Relaxed surfaces of Ba2TeTiO6 (R3)

Miller indices refer to the conventional cell with roughly a = 6.0 Å, c = 14.8 Å. A slab's termination, or an adsorbate's site, needn't be the most stable one. Unless it was free, the lattice is the bulk crystal's, which may come from another functional.

A (11-20) slab (8 Ba, 24 O, 4 Te and 4 Ti atoms), relaxed in r2SCAN with the first 16 atoms held:
40
Lattice="6.0595 0 0 0.2743 8.4674 0 0 0 27.64" pbc="T T F"
O 0.143 2.128 12.211
Te 0.26 0.178 12.315
Ba 3.262 2.228 12.315
Ti 0.367 4.391 12.315
Ba 3.491 6.525 12.315
O 6.237 6.179 12.482
O 1.599 4.099 13.603
O 1.51 0.127 13.819
O 4.329 0.104 13.821
O 4.779 4.211 13.876
O 3.31 6.362 15.171
Ti 3.259 0.157 15.276
Ba 0.325 2.292 15.276
Te 3.427 4.411 15.276
Ba 0.369 6.462 15.276
O 3.07 1.946 15.443
O 5.16 0.078 8.337
O 5.271 4.485 8.273
Te 3.638 4.567 9.146
O 3.048 1.81 9.179
Ti 3.687 0.121 9.295
Ba 0.451 2.231 9.317
O 3.41 6.52 9.292
Ba 0.553 6.498 9.465
O 1.371 4.312 10.805
O 1.546 0.026 10.879
O 4.426 0.068 10.912
O 4.413 4.337 10.857
O 1.466 4.452 16.637
O 4.652 8.377 16.692
O 4.664 4.334 16.751
O 1.593 8.449 16.772
Ba 3.53 2.2 18.11
O 0.32 2.25 18.223
Ti 0.838 4.325 18.303
Ba 3.672 6.416 18.334
Te 0.536 0.301 18.453
O 6.199 5.945 18.626
O 2.357 4.239 19.188
O 2.153 0.242 19.352
